Relaxed crystal structures

RbRuCl6 (C2/c), relaxed in r2SCAN+rVV10:
{"group": "C2/c", "cell": {"a": 11.617, "b": 6.055, "c": 11.768, "beta": 101.58}, "sites": [["Rb", "4e", 0, 0.0975, 0.25], ["Ru", "4c", 0.25, 0.25, 0], ["Cl", "8f", 0.4228, 0.1049, 0.1056], ["Cl", "8f", 0.2128, 0.4134, 0.1661], ["Cl", "8f", 0.3503, 0.5612, -0.0364]]}

RbOsCl6 (R-3), relaxed in r2SCANh:
{"group": "R-3", "cell": {"a": 9.441, "c": 8.52}, "sites": [["Rb", "3b", 0, 0, 0.5], ["Os", "3a", 0, 0, 0], ["Cl", "18f", 0.166, 0.2198, 0.1571]]}

Rb2AgCl4 (P4/mmm), relaxed in r2SCAN+rVV10:
{"group": "P4/mmm", "cell": {"a": 7.378, "c": 4.157}, "sites": [["Rb", "2e", 0, 0.5, 0.5], ["Ag", "1a", 0, 0, 0], ["Cl", "4j", 0.2337, 0.2337, 0]]}
